Relaxed structures from a DFT study of these cases:
- (tert-butylimido)tris(dimethylamido)tantalum adsorbed on a full inhibitor layer of aniline (bound by aniline → C6H6N* + ½ H2; 2.0 per nm²) on bare W(110)
- the reaction Ta(NtBu)(NMe2)3 → Ta(NtBu)(NMe2)2* + NMe2* (Ta(NtBu)(NMe2)3 = (tert-butylimido)tris(dimethylamido)tantalum) at a full inhibitor layer of aniline (bound by aniline → C6H6N* + ½ H2; 2.0 per nm²) on bare W(110)
- the reaction Ta(NtBu)(NMe2)3 → C10H26N4Ta* + H* (by C-H scission; Ta(NtBu)(NMe2)3 = (tert-butylimido)tris(dimethylamido)tantalum) at a full inhibitor layer of aniline (bound by aniline → C6H6N* + ½ H2; 2.0 per nm²) on bare W(110)
- the reaction [C6H5N]H* + Ta(NtBu)(NMe2)3 → [C6H5N]Ta(NtBu)(NMe2)2* + HNMe2 (Ta(NtBu)(NMe2)3 = (tert-butylimido)tris(dimethylamido)tantalum) at a full inhibitor layer of aniline (bound by aniline → C6H6N* + ½ H2; 2.0 per nm²) on bare W(110)
- (tert-butylimido)tris(dimethylamido)tantalum adsorbed on a full inhibitor layer of aniline (bound by aniline → C6H6N* + ½ H2; 2.0 per nm²), less one molecule per cell, on bare W(110)
- the reaction Ta(NtBu)(NMe2)3 → Ta(NtBu)(NMe2)2* + NMe2* (Ta(NtBu)(NMe2)3 = (tert-butylimido)tris(dimethylamido)tantalum) at a full inhibitor layer of aniline (bound by aniline → C6H6N* + ½ H2; 2.0 per nm²), less one molecule per cell, on bare W(110)

They can include metastable forms and reference structures, such as a clean host or a free molecule. Learned potentials proposed many of the starting structures, and made any amorphous part.

A slab (C28H45N7TaW84), relaxed in r2SCAN+rVV10 with the first 42 atoms held:
165
Lattice="12.9382 0 0 -5.9863 11.47 0 0 0 30" pbc="T T F"
W 3.862 0.273 6
W 11.586 0.819 6
W 6.373 1.365 6
W 1.159 1.912 6
W 8.883 2.458 6
W 3.669 3.004 6
W -1.545 3.55 6
W 6.179 4.096 6
W 0.965 4.643 6
W 8.69 5.189 6
W 3.476 5.735 6
W -1.738 6.281 6
W 5.986 6.827 6
W 0.772 7.374 6
W 8.497 7.92 6
W 3.283 8.466 6
W -1.931 9.012 6
W 5.793 9.558 6
W 0.579 10.104 6
W -4.635 10.651 6
W 3.09 11.197 6
W 0 0 8.235
W 7.724 0.546 8.235
W 2.51 1.092 8.235
W 10.235 1.639 8.235
W 5.021 2.185 8.235
W -0.193 2.731 8.235
W 7.531 3.277 8.235
W 2.317 3.823 8.235
W 10.042 4.37 8.235
W 4.828 4.916 8.235
W -0.386 5.462 8.235
W 7.338 6.008 8.235
W 2.124 6.554 8.235
W -3.09 7.101 8.235
W 4.635 7.647 8.235
W -0.579 8.193 8.235
W 7.145 8.739 8.235
W 1.931 9.285 8.235
W -3.283 9.832 8.235
W 4.441 10.378 8.235
W -0.772 10.924 8.235
W 8.871 2.476 10.448
W 3.47 5.729 10.45
W 8.483 7.946 10.443
W 3.871 0.277 10.512
W 11.59 0.833 10.475
W 6.369 1.345 10.462
W 1.178 1.905 10.484
W 3.693 3.001 10.485
W -1.561 3.548 10.475
W 6.171 4.058 10.473
W 0.956 4.632 10.473
W 8.689 5.209 10.455
W -1.711 6.272 10.457
W 5.975 6.824 10.459
W 0.77 7.369 10.473
W 3.282 8.476 10.475
W -1.947 8.998 10.49
W 5.791 9.589 10.475
W 0.57 10.091 10.476
W -4.635 10.657 10.467
W 3.1 11.211 10.47
W 7.504 3.277 12.548
W 7.684 0.535 12.607
W 2.535 1.079 12.616
W 7.359 5.961 12.623
W -3.103 7 12.605
W 4.696 7.697 12.62
W 7.155 8.722 12.585
W 1.963 9.312 12.616
W -0.751 10.919 12.629
W 10.163 1.661 12.701
W -0.178 2.721 12.734
W 2.292 3.822 12.713
W 10.089 4.366 12.709
W 4.858 4.946 12.661
W -0.405 5.452 12.652
W 2.172 6.548 12.688
W -0.507 8.174 12.691
W 4.452 10.388 12.697
W 6.955 11.456 12.737
W -3.285 9.84 12.793
W 5.014 2.21 12.996
N -0.599 6.884 14.399
N 10.052 3.092 14.457
C 4.059 6.355 14.531
C 8.607 7.102 14.501
C -1.895 7.426 14.615
C -4.482 8.587 14.58
C 11.05 2.125 14.707
C 4.072 3.866 14.696
C -3.014 6.521 14.736
C 10.534 0.762 14.791
C 0.413 1.339 14.823
C 4.81 5.118 14.8
C 1.932 5.169 14.825
C 2.619 6.439 14.831
H 4.621 7.276 14.811
C 5.518 11.14 14.754
C -0.482 2.494 14.883
N 4.75 2.631 14.945
C 2.61 3.89 14.856
H 7.754 6.498 14.868
C -2.051 8.844 14.909
C 6.913 11.456 14.946
H 9.195 2.876 14.957
H 7.483 8.914 14.976
C -3.352 9.404 15.004
H 1.439 1.496 15.148
H 0.092 7.122 15.107
H 5.202 10.169 15.143
H 0.917 5.15 15.205
H -2.876 5.547 15.195
H 9.614 0.605 15.338
H 7.063 1.263 15.343
H -0.871 11.401 15.346
H 5.739 5.148 15.357
H -1.219 9.357 15.368
H -5.377 10.75 15.442
H 2.196 3.126 15.504
H 2.272 7.237 15.483
H 0.618 10.427 15.526
H -0.24 3.312 15.557
H -3.495 10.303 15.588
H 7.534 3.857 15.879
C -0.023 11.178 16.005
N 6.704 0.948 16.256
C 7.776 4.041 16.937
H 2.382 11.24 16.861
Ta 5.148 2.593 17.04
H -0.415 10.814 16.952
H 8.793 3.655 17.123
H 7.832 5.136 17.064
C 7.816 0.664 17.174
H 8.497 1.511 17.221
H 3.835 6.17 17.262
H 1.954 4.669 17.544
N 3.979 4.104 17.707
H 5.46 5.598 17.68
H -2.564 10.253 17.722
N 6.791 3.449 17.808
H 2.232 2.96 17.922
C 4.4 5.476 17.901
H -3.878 11.429 17.895
N 4.413 1.298 18.038
C 2.593 3.971 18.106
H 7.409 0.494 18.171
C -3.084 10.9 18.431
H 4.23 5.786 18.944
H -0.419 10.532 19.047
C 3.874 0.44 19.056
C 7.098 3.645 19.205
H 2.46 4.199 19.175
H -3.544 10.27 19.196
H 7.192 4.714 19.449
H 8.05 3.164 19.481
H 2.227 1.709 19.705
H 6.308 3.225 19.828
C -0.97 11.155 19.753
C 3.129 1.263 20.119
H 5.715 0.396 20.201
H 3.769 2.066 20.49
H -1.36 10.508 20.542
H 2.841 0.627 20.96

A slab (C26H38N6TaW84), relaxed in r2SCAN+rVV10 with the first 42 atoms held:
155
Lattice="12.9382 0 0 -5.9863 11.47 0 0 0 30" pbc="T T F"
W 3.862 0.273 6
W 11.586 0.819 6
W 6.373 1.365 6
W 1.159 1.912 6
W 8.883 2.458 6
W 3.669 3.004 6
W -1.545 3.55 6
W 6.179 4.096 6
W 0.965 4.643 6
W 8.69 5.189 6
W 3.476 5.735 6
W -1.738 6.281 6
W 5.986 6.827 6
W 0.772 7.374 6
W 8.497 7.92 6
W 3.283 8.466 6
W -1.931 9.012 6
W 5.793 9.558 6
W 0.579 10.104 6
W -4.635 10.651 6
W 3.09 11.197 6
W 0 0 8.235
W 7.724 0.546 8.235
W 2.51 1.092 8.235
W 10.235 1.639 8.235
W 5.021 2.185 8.235
W -0.193 2.731 8.235
W 7.531 3.277 8.235
W 2.317 3.823 8.235
W 10.042 4.37 8.235
W 4.828 4.916 8.235
W -0.386 5.462 8.235
W 7.338 6.008 8.235
W 2.124 6.554 8.235
W -3.09 7.101 8.235
W 4.635 7.647 8.235
W -0.579 8.193 8.235
W 7.145 8.739 8.235
W 1.931 9.285 8.235
W -3.283 9.832 8.235
W 4.441 10.378 8.235
W -0.772 10.924 8.235
W 8.871 2.475 10.449
W 8.485 7.944 10.449
W 3.868 0.274 10.504
W 11.588 0.835 10.478
W 6.371 1.341 10.457
W 1.174 1.907 10.485
W 3.693 3.004 10.483
W -1.562 3.551 10.478
W 6.173 4.062 10.472
W 0.955 4.634 10.479
W 8.69 5.211 10.46
W 3.469 5.73 10.455
W -1.71 6.274 10.46
W 5.975 6.823 10.463
W 0.772 7.368 10.471
W 3.282 8.475 10.476
W -1.949 8.995 10.482
W 5.79 9.588 10.477
W 0.57 10.09 10.472
W -4.64 10.657 10.465
W 3.099 11.213 10.473
W 7.503 3.277 12.544
W 7.683 0.527 12.611
W 2.528 1.079 12.608
W 7.369 5.963 12.631
W -3.098 7.004 12.625
W 4.703 7.684 12.63
W 7.153 8.722 12.589
W 1.971 9.3 12.61
W -0.759 10.911 12.618
W 10.154 1.658 12.71
W -0.183 2.728 12.738
W 2.297 3.826 12.718
W 10.092 4.369 12.704
W 4.861 4.95 12.673
W -0.406 5.464 12.663
W 2.173 6.546 12.69
W -0.506 8.182 12.677
W 4.459 10.38 12.692
W 6.948 11.464 12.741
W -3.29 9.844 12.782
W 5.013 2.18 12.909
N -0.576 6.951 14.417
N 10.035 3.12 14.465
C 8.633 7.141 14.538
C 4.118 6.32 14.562
C -1.866 7.513 14.624
C -4.47 8.624 14.578
C 11.031 2.15 14.717
C 4.075 3.835 14.69
C 10.512 0.794 14.814
C 0.393 1.35 14.818
C 4.845 5.065 14.822
C 1.958 5.176 14.845
C 2.673 6.429 14.845
C -2.977 6.602 14.778
H 4.692 7.229 14.847
C 5.488 11.165 14.755
C -0.497 2.512 14.884
N 4.741 2.575 14.857
C 2.614 3.883 14.87
H 7.793 6.536 14.923
C -2.035 8.947 14.89
C 6.888 11.467 14.944
H 9.175 2.912 14.967
H 7.485 8.95 14.951
C -3.355 9.468 14.993
H 1.419 1.497 15.145
H 0.126 7.212 15.105
H 5.168 10.192 15.14
H 0.944 5.178 15.227
H -2.814 5.63 15.23
H -1.224 9.507 15.346
H 9.602 0.646 15.382
H 5.774 5.043 15.379
H 1.791 11.388 15.396
H 2.164 3.102 15.47
H 2.336 7.24 15.487
H -3.514 10.381 15.549
H -5.41 10.763 15.451
H -0.25 3.329 15.559
H 0.757 9.994 15.586
C 1.522 10.587 16.091
H 2.402 9.955 16.253
Ta 4.826 2.022 16.816
N 5.996 0.716 17.109
H 3.725 4.666 17.276
C 1.001 11.186 17.398
N 3.081 1.353 17.548
H 1.044 1.928 17.54
H 8.586 1.173 17.568
H -4.145 11.118 17.649
H 2.184 3.27 17.672
H 5.11 5.652 17.708
H -0.425 9.58 17.723
H -2.4 10.788 17.68
N 5.435 3.573 17.891
C 2.814 0.005 18.019
C 2.007 2.237 17.973
C 4.565 4.736 17.973
C 8.154 0.36 18.157
C 0.388 10.075 18.259
H 7.175 4.628 18.426
H 2.951 11.094 18.354
H 1.142 9.323 18.506
H 7.249 2.87 18.657
C 6.603 3.74 18.73
H 4.163 4.86 18.987
H 7.811 0.764 19.11
H 1.897 2.222 19.067
H -3.213 11.439 19.117
H -0.013 10.488 19.186
H 6.319 3.88 19.783

A slab (C22H39N6TaW84), relaxed in r2SCAN+rVV10 with the first 42 atoms held:
152
Lattice="12.9382 0 0 -5.9863 11.47 0 0 0 27.5" pbc="T T F"
W 3.862 0.273 6
W 11.586 0.819 6
W 6.373 1.365 6
W 1.159 1.912 6
W 8.883 2.458 6
W 3.669 3.004 6
W -1.545 3.55 6
W 6.179 4.096 6
W 0.965 4.643 6
W 8.69 5.189 6
W 3.476 5.735 6
W -1.738 6.281 6
W 5.986 6.827 6
W 0.772 7.374 6
W 8.497 7.92 6
W 3.283 8.466 6
W -1.931 9.012 6
W 5.793 9.558 6
W 0.579 10.104 6
W -4.635 10.651 6
W 3.09 11.197 6
W 0 0 8.235
W 7.724 0.546 8.235
W 2.51 1.092 8.235
W 10.235 1.639 8.235
W 5.021 2.185 8.235
W -0.193 2.731 8.235
W 7.531 3.277 8.235
W 2.317 3.823 8.235
W 10.042 4.37 8.235
W 4.828 4.916 8.235
W -0.386 5.462 8.235
W 7.338 6.008 8.235
W 2.124 6.554 8.235
W -3.09 7.101 8.235
W 4.635 7.647 8.235
W -0.579 8.193 8.235
W 7.145 8.739 8.235
W 1.931 9.285 8.235
W -3.283 9.832 8.235
W 4.441 10.378 8.235
W -0.772 10.924 8.235
W 6.381 1.346 10.431
W 8.87 2.477 10.435
W 0.935 4.638 10.449
W 3.862 0.282 10.477
W 11.595 0.826 10.473
W 1.171 1.903 10.503
W 3.681 3.013 10.505
W -1.569 3.55 10.475
W 6.181 4.079 10.453
W 8.707 5.217 10.47
W 3.462 5.727 10.477
W -1.734 6.305 10.501
W 5.967 6.813 10.478
W 0.761 7.382 10.464
W 8.506 7.919 10.475
W 3.291 8.475 10.478
W -1.938 8.986 10.502
W 5.804 9.569 10.502
W 0.575 10.078 10.461
W -4.624 10.658 10.469
W 3.103 11.205 10.469
W 7.497 3.253 12.527
W 7.712 0.541 12.58
W -0.445 5.483 12.614
W 7.355 5.974 12.572
W 2.075 6.585 12.602
W 4.647 7.636 12.645
W 7.174 8.696 12.595
W 1.986 9.294 12.58
W -3.261 9.84 12.62
W -0.748 10.913 12.562
W 2.573 1.055 12.713
W 10.176 1.643 12.67
W 5.035 2.168 12.667
W -0.183 2.738 12.732
W 2.218 3.925 12.709
W 10.092 4.379 12.686
W 4.462 10.38 12.725
W 4.943 4.891 12.801
W -5.937 11.432 12.75
W -3.089 7.14 12.899
W -0.584 8.189 12.871
N 3.802 1.845 14.391
N 10.018 3.045 14.411
C 3.813 3.252 14.633
C 2.627 5.403 14.558
C 3.994 6.049 14.566
C 11.005 2.067 14.676
H -1.214 10.771 14.73
C 5.522 11.088 14.743
C 10.504 0.691 14.762
C 2.544 3.945 14.813
C 0.387 1.314 14.854
C -0.534 2.437 14.869
H 9.153 2.844 14.907
H 4.021 7.119 14.856
H 7.061 7.446 14.916
H 0.606 10.9 14.86
C 5.059 3.881 14.991
C 5.132 5.286 15.05
N -0.185 8.939 14.992
C 6.915 11.424 14.962
H 1.843 5.944 15.087
N 9.142 7.005 15.066
H 8.132 8.856 15.079
H 5.22 10.114 15.138
H 4.177 1.288 15.151
H 1.396 1.521 15.19
C -0.294 10.377 15.225
H 9.592 0.518 15.328
H 5.9 3.266 15.297
H 8.104 5.17 15.322
H 1.918 8.979 15.305
H -0.593 5.314 15.398
C 7.974 7.827 15.413
H -5.361 10.714 15.435
H -0.298 3.26 15.528
H 5.984 5.782 15.489
H 1.858 3.572 15.571
H 9.833 5.078 15.609
H 1.127 7.44 15.705
Ta -1.951 7.909 15.686
C 1.013 8.517 15.739
C 8.963 5.711 15.75
H -3.425 11.431 16.052
H -0.423 10.604 16.289
C -0.607 5.361 16.495
H 7.805 7.83 16.495
H 8.791 5.866 16.824
H 0.939 8.831 16.79
N -2.563 9.139 16.834
H -1.177 4.496 16.863
H 0.427 5.258 16.859
H 3.976 0.457 17
N -1.207 6.594 16.957
C 2.961 0.056 17.063
H -5.16 9.901 17.452
H 2.355 0.775 17.62
C -3.014 10.154 17.75
C -4.427 9.828 18.255
C -1.219 6.625 18.406
H -1.033 10.317 18.631
H -4.456 8.815 18.662
H -1.745 5.746 18.806
H -0.195 6.598 18.806
H -1.714 7.523 18.758
C -2.07 10.227 18.961
H -4.717 10.529 19.042
H -2.157 9.339 19.587
H -2.315 11.097 19.576

A slab (C22H39N6TaW84), relaxed in r2SCAN+rVV10 with the first 42 atoms held:
152
Lattice="12.9382 0 0 -5.9863 11.47 0 0 0 27.5" pbc="T T F"
W 3.862 0.273 6
W 11.586 0.819 6
W 6.373 1.365 6
W 1.159 1.912 6
W 8.883 2.458 6
W 3.669 3.004 6
W -1.545 3.55 6
W 6.179 4.096 6
W 0.965 4.643 6
W 8.69 5.189 6
W 3.476 5.735 6
W -1.738 6.281 6
W 5.986 6.827 6
W 0.772 7.374 6
W 8.497 7.92 6
W 3.283 8.466 6
W -1.931 9.012 6
W 5.793 9.558 6
W 0.579 10.104 6
W -4.635 10.651 6
W 3.09 11.197 6
W 0 0 8.235
W 7.724 0.546 8.235
W 2.51 1.092 8.235
W 10.235 1.639 8.235
W 5.021 2.185 8.235
W -0.193 2.731 8.235
W 7.531 3.277 8.235
W 2.317 3.823 8.235
W 10.042 4.37 8.235
W 4.828 4.916 8.235
W -0.386 5.462 8.235
W 7.338 6.008 8.235
W 2.124 6.554 8.235
W -3.09 7.101 8.235
W 4.635 7.647 8.235
W -0.579 8.193 8.235
W 7.145 8.739 8.235
W 1.931 9.285 8.235
W -3.283 9.832 8.235
W 4.441 10.378 8.235
W -0.772 10.924 8.235
W 6.381 1.339 10.442
W 8.88 2.467 10.448
W 0.949 4.659 10.425
W 3.854 0.284 10.476
W 11.59 0.801 10.471
W 1.167 1.915 10.488
W 3.68 3.012 10.514
W -1.567 3.548 10.476
W 6.184 4.071 10.456
W 8.704 5.212 10.482
W 3.461 5.721 10.476
W -1.738 6.303 10.503
W 5.966 6.81 10.485
W 0.762 7.383 10.461
W 8.498 7.917 10.484
W 3.294 8.476 10.485
W -1.943 8.989 10.499
W 5.81 9.555 10.489
W 0.575 10.081 10.463
W -4.63 10.657 10.468
W 3.112 11.205 10.482
W 7.489 3.248 12.528
W 7.716 0.527 12.599
W -0.168 2.782 12.582
W -0.45 5.477 12.621
W 7.352 5.976 12.587
W 2.074 6.562 12.603
W 4.632 7.61 12.645
W 7.136 8.719 12.601
W 1.954 9.272 12.581
W -3.295 9.851 12.605
W -0.742 10.913 12.569
W 0.015 0.017 12.736
W 2.538 1.047 12.737
W 10.182 1.624 12.691
W 5.012 2.163 12.682
W 2.202 3.905 12.723
W 10.094 4.362 12.697
W 4.948 4.878 12.804
W -0.62 8.18 12.836
W 4.442 10.323 12.829
W -3.102 7.132 12.895
N 3.772 1.8 14.423
N 9.901 2.999 14.448
C 11.984 1.695 14.52
H 0.026 11.03 14.527
C 2.611 5.375 14.586
C 3.979 6.02 14.575
H -0.389 2.631 14.743
C 3.804 3.208 14.659
C 9.788 0.579 14.841
C 10.555 1.803 14.808
H 8.95 2.945 14.813
C 2.547 3.911 14.827
C 12.696 0.461 14.877
H 4.015 7.088 14.87
N -0.246 8.949 14.935
C 5.914 10.726 14.892
C 5.057 3.842 14.981
C 5.126 5.254 15.038
H 7.2 7.611 15.011
H 1.827 9.415 15.032
H -1.695 10.488 14.96
C 4.455 10.745 14.989
H 1.833 5.905 15.139
N 9.23 6.987 15.089
H 8.746 0.643 15.165
H 4.176 1.241 15.17
H -0.588 4.888 15.193
H -4.544 8.922 15.182
C -0.631 10.337 15.155
H 5.902 3.234 15.286
H 6.38 9.835 15.295
H 8.068 5.229 15.36
H 0.643 0.53 15.497
H 5.978 5.755 15.475
H 1.398 7.741 15.485
C 8.155 7.904 15.492
C 1.076 8.774 15.548
H 1.849 3.506 15.552
H 9.79 5.012 15.616
H 3.997 10.014 15.646
Ta -1.768 7.641 15.693
C 8.97 5.707 15.773
H -0.418 10.663 16.179
C -0.533 4.928 16.289
H 0.49 4.673 16.592
H 8.018 7.886 16.58
H 1.061 9.088 16.602
H -3.111 11.276 16.626
H -1.203 4.146 16.677
H 8.829 5.872 16.85
N -0.904 6.234 16.795
N -2.306 8.735 17.004
H -4.554 10.32 16.976
C -3.649 10.743 17.414
C -2.773 9.638 18.021
H -1.014 10.928 18.079
C -0.717 6.263 18.237
H -3.947 11.465 18.179
H 0.328 6.038 18.492
H -0.976 7.239 18.634
H 8.478 8.381 18.579
H -1.34 5.502 18.728
C -1.58 10.279 18.748
C -3.599 8.852 19.054
H -0.906 9.511 19.13
H -2.993 8.07 19.512
H -1.928 10.884 19.589
H -3.961 9.518 19.841

A slab (C22H39N6TaW84), relaxed in r2SCAN+rVV10 with the first 42 atoms held:
152
Lattice="12.9382 0 0 -5.9863 11.47 0 0 0 27.5" pbc="T T F"
W 3.862 0.273 6
W 11.586 0.819 6
W 6.373 1.365 6
W 1.159 1.912 6
W 8.883 2.458 6
W 3.669 3.004 6
W -1.545 3.55 6
W 6.179 4.096 6
W 0.965 4.643 6
W 8.69 5.189 6
W 3.476 5.735 6
W -1.738 6.281 6
W 5.986 6.827 6
W 0.772 7.374 6
W 8.497 7.92 6
W 3.283 8.466 6
W -1.931 9.012 6
W 5.793 9.558 6
W 0.579 10.104 6
W -4.635 10.651 6
W 3.09 11.197 6
W 0 0 8.235
W 7.724 0.546 8.235
W 2.51 1.092 8.235
W 10.235 1.639 8.235
W 5.021 2.185 8.235
W -0.193 2.731 8.235
W 7.531 3.277 8.235
W 2.317 3.823 8.235
W 10.042 4.37 8.235
W 4.828 4.916 8.235
W -0.386 5.462 8.235
W 7.338 6.008 8.235
W 2.124 6.554 8.235
W -3.09 7.101 8.235
W 4.635 7.647 8.235
W -0.579 8.193 8.235
W 7.145 8.739 8.235
W 1.931 9.285 8.235
W -3.283 9.832 8.235
W 4.441 10.378 8.235
W -0.772 10.924 8.235
W 6.379 1.351 10.434
W 8.87 2.477 10.435
W 0.939 4.636 10.446
W 3.862 0.277 10.484
W 11.594 0.823 10.469
W 1.174 1.899 10.495
W 3.685 3.013 10.504
W -1.565 3.542 10.466
W 6.189 4.094 10.465
W 8.704 5.215 10.478
W 3.463 5.726 10.479
W -1.732 6.296 10.488
W 5.963 6.813 10.482
W 0.767 7.383 10.461
W 8.493 7.901 10.486
W 3.288 8.479 10.476
W -1.943 8.991 10.501
W 5.797 9.571 10.488
W 0.576 10.086 10.459
W -4.624 10.651 10.465
W 3.1 11.206 10.466
W 7.509 3.261 12.53
W 7.696 0.533 12.58
W -0.447 5.468 12.592
W 2.09 6.578 12.604
W 4.63 7.636 12.633
W 7.157 8.724 12.569
W 1.981 9.302 12.593
W -0.752 10.892 12.57
W 2.569 1.039 12.701
W 10.186 1.638 12.663
W 5.038 2.173 12.67
W -0.185 2.73 12.728
W 2.215 3.916 12.697
W 10.103 4.363 12.667
W 7.386 5.979 12.718
W -3.241 9.825 12.67
W 4.447 10.392 12.721
W -5.939 11.44 12.734
W 4.964 4.909 12.81
W -3.106 7.145 12.827
W -0.537 8.186 12.78
N 3.78 1.826 14.373
N 10.013 3.033 14.404
C 3.773 3.231 14.621
C 2.578 5.38 14.553
C 3.938 6.035 14.575
N 8.228 6.632 14.578
H 7.616 8.689 14.641
C 11.01 2.064 14.663
C 10.522 0.679 14.76
C 0.394 1.335 14.827
C 2.504 3.921 14.802
C 5.55 11.088 14.76
C -0.534 2.453 14.865
H 9.152 2.826 14.905
H 3.96 7.097 14.881
H -0.766 10.879 14.881
C 5.013 3.865 14.986
C 6.938 11.44 14.95
H 4.131 1.259 15.137
H 1.406 1.553 15.14
C 5.071 5.269 15.06
H 1.789 5.914 15.078
N -0.161 8.857 15.128
H 0.998 10.637 15.131
H -0.778 5.436 15.247
C 7.525 7.747 15.231
H 5.257 10.112 15.153
H 9.614 0.506 15.333
H 5.849 3.255 15.315
H 9.366 5.047 15.395
H 6.471 7.537 15.433
Ta -2.103 8.184 15.359
C -0.002 10.285 15.417
H -5.299 10.726 15.359
H -0.307 3.271 15.538
H 5.901 5.76 15.535
H 1.867 8.416 15.545
H 1.812 3.546 15.553
H 7.628 4.816 15.553
C 8.431 5.562 15.582
H 0.727 7.091 15.855
C 0.865 8.164 15.918
H 8.017 8.033 16.169
H 2.403 0.398 16.276
C -1.124 5.432 16.286
H -1.759 4.545 16.415
N -2.796 9.378 16.519
H -0.169 10.475 16.486
H 8.459 5.988 16.59
N -1.851 6.643 16.605
H -0.251 5.313 16.949
H 4.006 0.498 17.028
H 0.793 8.46 16.974
C 2.957 0.239 17.197
H -5.303 10.168 17.348
C -3.138 10.242 17.62
H 2.566 0.905 17.969
C -2.306 6.554 17.981
C -4.562 9.954 18.119
H -2.815 5.595 18.156
H -2.997 7.358 18.211
H 8.277 8.907 18.412
H -1.128 10.15 18.444
H -1.46 6.599 18.683
C -2.156 10.015 18.785
H -4.792 10.574 18.99
H -2.248 9.013 19.199
H -2.351 10.735 19.584
